Relaxed structures from a DFT study of CH4 adsorbed on Si-terminated IrSi(011) (axes b < a < c)

They can include metastable forms and reference structures, such as a clean host or a free molecule. Learned potentials proposed many of the starting structures, and made any amorphous part.

A slab (CH4Ir48Si48), relaxed in rev-vdW-DF2 with the first 48 atoms held:
101
Lattice="13.176 0 0 -5.5698 11.9409 0 0 0 25" pbc="T T F"
Si 6.923 2.416 6
Si -0.296 2.818 6
Si 2.237 5.401 6
Si 8.194 5.803 6
Si -2.449 8.386 6
Si 3.507 8.788 6
Si 6.04 11.371 6
Si -1.179 11.774 6
Ir 0.398 0.6 6.788
Ir 4.62 2.107 6.788
Ir 8.888 3.585 6.788
Ir -0.066 5.092 6.788
Ir 4.201 6.571 6.788
Ir 8.423 8.078 6.788
Ir -0.485 9.556 6.788
Ir 3.737 11.063 6.788
Ir 6.696 0.194 7.05
Ir 10.963 1.672 7.05
Ir 2.009 3.179 7.05
Ir 6.277 4.657 7.05
Ir -2.677 6.164 7.05
Ir 1.59 7.643 7.05
Ir 5.812 9.15 7.05
Ir -3.096 10.628 7.05
Si 2.703 0.961 7.837
Si 8.66 1.364 7.837
Si 11.193 3.947 7.837
Si 3.973 4.349 7.837
Si 6.506 6.932 7.837
Si -0.713 7.334 7.837
Si 1.82 9.917 7.837
Si 7.777 10.319 7.837
Si 12.434 0.724 8.916
Si 5.215 1.126 8.916
Si 7.747 3.709 8.916
Si 0.528 4.111 8.916
Si 3.061 6.694 8.916
Si 9.018 7.096 8.916
Si -1.625 9.68 8.916
Si 4.331 10.082 8.916
Ir 10.131 0.415 9.704
Ir 1.222 1.894 9.704
Ir 5.444 3.401 9.704
Ir 9.712 4.879 9.704
Ir 0.758 6.386 9.704
Ir 5.025 7.864 9.704
Ir -3.929 9.371 9.704
Ir 0.339 10.849 9.704
Ir 7.525 1.505 9.912
Ir -1.375 2.979 9.913
Ir 2.839 4.491 9.912
Ir 7.114 5.964 9.911
Ir -1.847 7.476 9.913
Ir 2.428 8.949 9.912
Ir 6.642 10.461 9.912
Ir -2.259 11.934 9.912
Si 3.515 2.275 10.749
Si 4.821 5.64 10.749
Si 2.632 11.23 10.749
Si 9.506 2.655 10.751
Si -1.171 5.26 10.75
Si 7.318 8.245 10.75
Si 0.134 8.625 10.75
Si -4.552 11.61 10.75
Si 0.126 2.167 11.884
Si 6.157 2.523 11.883
Si 8.617 5.154 11.883
Si 1.47 5.509 11.883
Si 3.93 8.138 11.883
Si -3.216 8.494 11.884
Si -0.757 11.123 11.883
Si 5.274 11.479 11.883
Ir 6.867 0.31 12.596
Ir 10.997 1.876 12.601
Ir 2.18 3.296 12.599
Ir 6.311 4.862 12.597
Ir -2.506 6.282 12.6
Ir 1.625 7.846 12.6
Ir 5.983 9.266 12.599
Ir -3.062 10.832 12.6
Ir 4.218 1.372 12.815
Ir 8.393 2.91 12.816
Ir -0.468 4.357 12.815
Ir 3.706 5.895 12.816
Ir 8.021 7.342 12.816
Ir -0.981 8.88 12.816
Ir 3.334 10.327 12.815
Ir 7.509 11.865 12.816
Si 9.119 0.669 13.416
Si 1.882 1.083 13.419
Si 4.431 3.656 13.417
Si 10.374 4.069 13.419
Si -0.255 6.641 13.418
Si 5.685 7.054 13.42
Si 8.235 9.626 13.419
Si 0.999 10.039 13.42
H 7.336 3.26 15.675
H 6.344 1.783 15.848
C 6.968 2.507 16.387
H 7.82 1.988 16.844
H 6.377 3.002 17.168

A slab (CH4Ir48Si48), relaxed in rev-vdW-DF2 with the first 48 atoms held:
101
Lattice="13.176 0 0 -5.5698 11.9409 0 0 0 25" pbc="T T F"
Si 6.923 2.416 6
Si -0.296 2.818 6
Si 2.237 5.401 6
Si 8.194 5.803 6
Si -2.449 8.386 6
Si 3.507 8.788 6
Si 6.04 11.371 6
Si -1.179 11.774 6
Ir 0.398 0.6 6.788
Ir 4.62 2.107 6.788
Ir 8.888 3.585 6.788
Ir -0.066 5.092 6.788
Ir 4.201 6.571 6.788
Ir 8.423 8.078 6.788
Ir -0.485 9.556 6.788
Ir 3.737 11.063 6.788
Ir 6.696 0.194 7.05
Ir 10.963 1.672 7.05
Ir 2.009 3.179 7.05
Ir 6.277 4.657 7.05
Ir -2.677 6.164 7.05
Ir 1.59 7.643 7.05
Ir 5.812 9.15 7.05
Ir -3.096 10.628 7.05
Si 2.703 0.961 7.837
Si 8.66 1.364 7.837
Si 11.193 3.947 7.837
Si 3.973 4.349 7.837
Si 6.506 6.932 7.837
Si -0.713 7.334 7.837
Si 1.82 9.917 7.837
Si 7.777 10.319 7.837
Si 12.434 0.724 8.916
Si 5.215 1.126 8.916
Si 7.747 3.709 8.916
Si 0.528 4.111 8.916
Si 3.061 6.694 8.916
Si 9.018 7.096 8.916
Si -1.625 9.68 8.916
Si 4.331 10.082 8.916
Ir 10.131 0.415 9.704
Ir 1.222 1.894 9.704
Ir 5.444 3.401 9.704
Ir 9.712 4.879 9.704
Ir 0.758 6.386 9.704
Ir 5.025 7.864 9.704
Ir -3.929 9.371 9.704
Ir 0.339 10.849 9.704
Ir 7.525 1.505 9.912
Ir -1.375 2.979 9.912
Ir 2.839 4.491 9.912
Ir 7.114 5.963 9.912
Ir -1.847 7.476 9.912
Ir 2.428 8.949 9.912
Ir 6.642 10.461 9.913
Ir -2.258 11.934 9.913
Si 9.507 2.655 10.749
Si -1.171 5.26 10.749
Si 4.82 5.64 10.748
Si 3.515 2.275 10.75
Si 7.319 8.245 10.751
Si 0.134 8.625 10.75
Si 2.632 11.23 10.75
Si -4.552 11.61 10.75
Si 0.126 2.168 11.883
Si 6.156 2.522 11.883
Si 8.615 5.154 11.883
Si 1.469 5.509 11.883
Si 3.928 8.139 11.883
Si -3.217 8.494 11.883
Si -0.757 11.124 11.884
Si 5.272 11.478 11.884
Ir 6.866 0.311 12.6
Ir 10.997 1.876 12.599
Ir 2.179 3.296 12.599
Ir 6.309 4.861 12.596
Ir -2.506 6.282 12.597
Ir 1.624 7.846 12.599
Ir 5.982 9.266 12.601
Ir -3.062 10.832 12.6
Ir 4.217 1.372 12.816
Ir 8.391 2.91 12.815
Ir -0.469 4.357 12.816
Ir 3.704 5.894 12.815
Ir 8.021 7.343 12.816
Ir -0.982 8.88 12.816
Ir 3.334 10.328 12.816
Ir 7.508 11.865 12.815
Si 9.117 0.671 13.419
Si 1.881 1.083 13.418
Si 4.431 3.656 13.42
Si 10.372 4.068 13.417
Si -0.256 6.641 13.42
Si 5.682 7.054 13.416
Si 8.233 9.628 13.419
Si 0.998 10.039 13.419
H 8.751 6.477 15.687
H 7.839 4.946 15.833
C 8.236 5.806 16.389
H 7.409 6.343 16.87
H 8.944 5.462 17.153

A slab (CH4Ir48Si48), relaxed in rev-vdW-DF2 with the first 48 atoms held:
101
Lattice="13.176 0 0 -5.5698 11.9409 0 0 0 25" pbc="T T F"
Si 6.923 2.416 6
Si -0.296 2.818 6
Si 2.237 5.401 6
Si 8.194 5.803 6
Si -2.449 8.386 6
Si 3.507 8.788 6
Si 6.04 11.371 6
Si -1.179 11.774 6
Ir 0.398 0.6 6.788
Ir 4.62 2.107 6.788
Ir 8.888 3.585 6.788
Ir -0.066 5.092 6.788
Ir 4.201 6.571 6.788
Ir 8.423 8.078 6.788
Ir -0.485 9.556 6.788
Ir 3.737 11.063 6.788
Ir 6.696 0.194 7.05
Ir 10.963 1.672 7.05
Ir 2.009 3.179 7.05
Ir 6.277 4.657 7.05
Ir -2.677 6.164 7.05
Ir 1.59 7.643 7.05
Ir 5.812 9.15 7.05
Ir -3.096 10.628 7.05
Si 2.703 0.961 7.837
Si 8.66 1.364 7.837
Si 11.193 3.947 7.837
Si 3.973 4.349 7.837
Si 6.506 6.932 7.837
Si -0.713 7.334 7.837
Si 1.82 9.917 7.837
Si 7.777 10.319 7.837
Si 12.434 0.724 8.916
Si 5.215 1.126 8.916
Si 7.747 3.709 8.916
Si 0.528 4.111 8.916
Si 3.061 6.694 8.916
Si 9.018 7.096 8.916
Si -1.625 9.68 8.916
Si 4.331 10.082 8.916
Ir 10.131 0.415 9.704
Ir 1.222 1.894 9.704
Ir 5.444 3.401 9.704
Ir 9.712 4.879 9.704
Ir 0.758 6.386 9.704
Ir 5.025 7.864 9.704
Ir -3.929 9.371 9.704
Ir 0.339 10.849 9.704
Ir 7.526 1.505 9.912
Ir -1.375 2.979 9.911
Ir 2.839 4.491 9.913
Ir 7.114 5.963 9.912
Ir -1.847 7.476 9.912
Ir 2.428 8.949 9.912
Ir 6.642 10.461 9.912
Ir -2.259 11.934 9.913
Si 9.507 2.655 10.749
Si 7.319 8.245 10.749
Si 2.632 11.23 10.749
Si 3.515 2.275 10.75
Si -1.171 5.26 10.75
Si 4.821 5.64 10.75
Si 0.134 8.625 10.75
Si -4.553 11.61 10.751
Si 0.127 2.169 11.883
Si 6.157 2.523 11.883
Si 8.616 5.153 11.883
Si 1.47 5.509 11.884
Si 3.929 8.138 11.883
Si -3.216 8.493 11.883
Si -0.758 11.123 11.884
Si 5.274 11.479 11.883
Ir 6.866 0.311 12.598
Ir 10.997 1.877 12.596
Ir 2.18 3.297 12.6
Ir 6.311 4.861 12.6
Ir -2.507 6.281 12.599
Ir 1.625 7.846 12.6
Ir 5.983 9.266 12.596
Ir -3.062 10.831 12.601
Ir 4.218 1.372 12.815
Ir 8.392 2.91 12.816
Ir -0.469 4.357 12.816
Ir 3.706 5.895 12.816
Ir 8.021 7.342 12.815
Ir -0.981 8.88 12.816
Ir 3.335 10.327 12.815
Ir 7.509 11.866 12.816
Si 9.117 0.671 13.416
Si 1.884 1.084 13.419
Si 4.432 3.656 13.418
Si 10.372 4.068 13.42
Si -0.255 6.641 13.419
Si 5.685 7.054 13.42
Si 8.235 9.624 13.417
Si 0.999 10.039 13.419
H 11.987 0.331 15.671
H 5.453 10.777 15.853
C 6.06 11.519 16.387
H 6.919 11.021 16.854
H 11.025 0.068 17.161

A slab (CH4Ir48Si48), relaxed in rev-vdW-DF2 with the first 48 atoms held:
101
Lattice="13.176 0 0 -5.5698 11.9409 0 0 0 25" pbc="T T F"
Si 6.923 2.416 6
Si -0.296 2.818 6
Si 2.237 5.401 6
Si 8.194 5.803 6
Si -2.449 8.386 6
Si 3.507 8.788 6
Si 6.04 11.371 6
Si -1.179 11.774 6
Ir 0.398 0.6 6.788
Ir 4.62 2.107 6.788
Ir 8.888 3.585 6.788
Ir -0.066 5.092 6.788
Ir 4.201 6.571 6.788
Ir 8.423 8.078 6.788
Ir -0.485 9.556 6.788
Ir 3.737 11.063 6.788
Ir 6.696 0.194 7.05
Ir 10.963 1.672 7.05
Ir 2.009 3.179 7.05
Ir 6.277 4.657 7.05
Ir -2.677 6.164 7.05
Ir 1.59 7.643 7.05
Ir 5.812 9.15 7.05
Ir -3.096 10.628 7.05
Si 2.703 0.961 7.837
Si 8.66 1.364 7.837
Si 11.193 3.947 7.837
Si 3.973 4.349 7.837
Si 6.506 6.932 7.837
Si -0.713 7.334 7.837
Si 1.82 9.917 7.837
Si 7.777 10.319 7.837
Si 12.434 0.724 8.916
Si 5.215 1.126 8.916
Si 7.747 3.709 8.916
Si 0.528 4.111 8.916
Si 3.061 6.694 8.916
Si 9.018 7.096 8.916
Si -1.625 9.68 8.916
Si 4.331 10.082 8.916
Ir 10.131 0.415 9.704
Ir 1.222 1.894 9.704
Ir 5.444 3.401 9.704
Ir 9.712 4.879 9.704
Ir 0.758 6.386 9.704
Ir 5.025 7.864 9.704
Ir -3.929 9.371 9.704
Ir 0.339 10.849 9.704
Ir 7.525 1.505 9.912
Ir -1.375 2.978 9.912
Ir 2.839 4.491 9.912
Ir 7.114 5.964 9.912
Ir -1.847 7.476 9.913
Ir 2.428 8.949 9.912
Ir 6.642 10.461 9.912
Ir -2.259 11.934 9.912
Si 3.515 2.275 10.749
Si 9.506 2.655 10.748
Si 4.82 5.64 10.75
Si 0.134 8.625 10.75
Si -4.552 11.61 10.749
Si -1.171 5.26 10.75
Si 7.318 8.245 10.75
Si 2.632 11.23 10.75
Si 0.125 2.168 11.883
Si 6.155 2.523 11.883
Si 8.615 5.153 11.883
Si 1.47 5.508 11.883
Si 3.929 8.138 11.884
Si -3.217 8.492 11.884
Si -0.758 11.123 11.883
Si 5.272 11.477 11.883
Ir 6.865 0.31 12.599
Ir 10.995 1.875 12.596
Ir 2.18 3.296 12.597
Ir 6.31 4.86 12.599
Ir -2.507 6.28 12.6
Ir 1.624 7.846 12.6
Ir 5.982 9.266 12.599
Ir -3.063 10.831 12.599
Ir 4.217 1.371 12.816
Ir 8.391 2.908 12.814
Ir -0.469 4.357 12.816
Ir 3.704 5.894 12.815
Ir 8.02 7.342 12.816
Ir -0.982 8.879 12.815
Ir 3.334 10.327 12.815
Ir 7.508 11.864 12.814
Si 9.117 0.67 13.419
Si 1.882 1.082 13.416
Si 4.43 3.655 13.42
Si 10.369 4.068 13.417
Si -0.256 6.641 13.419
Si 5.684 7.053 13.419
Si 8.234 9.625 13.419
Si 0.998 10.038 13.418
H 0.23 3.37 15.736
H -0.725 1.861 15.809
C -0.21 2.622 16.41
H 0.585 2.152 17.002
H -0.928 3.108 17.082

A slab (CH4Ir48Si48), relaxed in rev-vdW-DF2 with the first 48 atoms held:
101
Lattice="13.176 0 0 -5.5698 11.9409 0 0 0 25" pbc="T T F"
Si 6.923 2.416 6
Si -0.296 2.818 6
Si 2.237 5.401 6
Si 8.194 5.803 6
Si -2.449 8.386 6
Si 3.507 8.788 6
Si 6.04 11.371 6
Si -1.179 11.774 6
Ir 0.398 0.6 6.788
Ir 4.62 2.107 6.788
Ir 8.888 3.585 6.788
Ir -0.066 5.092 6.788
Ir 4.201 6.571 6.788
Ir 8.423 8.078 6.788
Ir -0.485 9.556 6.788
Ir 3.737 11.063 6.788
Ir 6.696 0.194 7.05
Ir 10.963 1.672 7.05
Ir 2.009 3.179 7.05
Ir 6.277 4.657 7.05
Ir -2.677 6.164 7.05
Ir 1.59 7.643 7.05
Ir 5.812 9.15 7.05
Ir -3.096 10.628 7.05
Si 2.703 0.961 7.837
Si 8.66 1.364 7.837
Si 11.193 3.947 7.837
Si 3.973 4.349 7.837
Si 6.506 6.932 7.837
Si -0.713 7.334 7.837
Si 1.82 9.917 7.837
Si 7.777 10.319 7.837
Si 12.434 0.724 8.916
Si 5.215 1.126 8.916
Si 7.747 3.709 8.916
Si 0.528 4.111 8.916
Si 3.061 6.694 8.916
Si 9.018 7.096 8.916
Si -1.625 9.68 8.916
Si 4.331 10.082 8.916
Ir 10.131 0.415 9.704
Ir 1.222 1.894 9.704
Ir 5.444 3.401 9.704
Ir 9.712 4.879 9.704
Ir 0.758 6.386 9.704
Ir 5.025 7.864 9.704
Ir -3.929 9.371 9.704
Ir 0.339 10.849 9.704
Ir 7.525 1.505 9.912
Ir -1.375 2.979 9.913
Ir 2.839 4.491 9.912
Ir 7.114 5.964 9.911
Ir -1.847 7.476 9.913
Ir 2.428 8.949 9.912
Ir 6.642 10.461 9.912
Ir -2.259 11.934 9.912
Si 3.515 2.275 10.749
Si -1.172 5.26 10.75
Si 4.82 5.64 10.749
Si 2.632 11.23 10.748
Si 9.506 2.655 10.751
Si 7.318 8.245 10.75
Si 0.134 8.625 10.75
Si -4.553 11.61 10.75
Si 0.125 2.167 11.884
Si 6.157 2.523 11.883
Si 8.616 5.153 11.883
Si 1.47 5.508 11.883
Si 3.929 8.138 11.883
Si -3.217 8.493 11.884
Si -0.758 11.123 11.883
Si 5.273 11.478 11.883
Ir 6.866 0.309 12.596
Ir 10.997 1.875 12.601
Ir 2.179 3.295 12.598
Ir 6.311 4.862 12.597
Ir -2.507 6.281 12.6
Ir 1.624 7.846 12.6
Ir 5.983 9.266 12.599
Ir -3.062 10.831 12.6
Ir 4.218 1.371 12.815
Ir 8.392 2.91 12.816
Ir -0.469 4.357 12.815
Ir 3.705 5.895 12.816
Ir 8.021 7.342 12.816
Ir -0.981 8.88 12.816
Ir 3.334 10.326 12.815
Ir 7.508 11.865 12.816
Si 9.118 0.668 13.417
Si 1.882 1.083 13.419
Si 4.43 3.656 13.416
Si 10.373 4.069 13.419
Si -0.255 6.641 13.418
Si 5.685 7.053 13.42
Si 8.234 9.626 13.419
Si 0.998 10.038 13.42
H 7.259 3.191 15.691
H 6.257 1.715 15.806
C 6.82 2.459 16.384
H 7.619 1.959 16.945
H 6.149 2.974 17.082
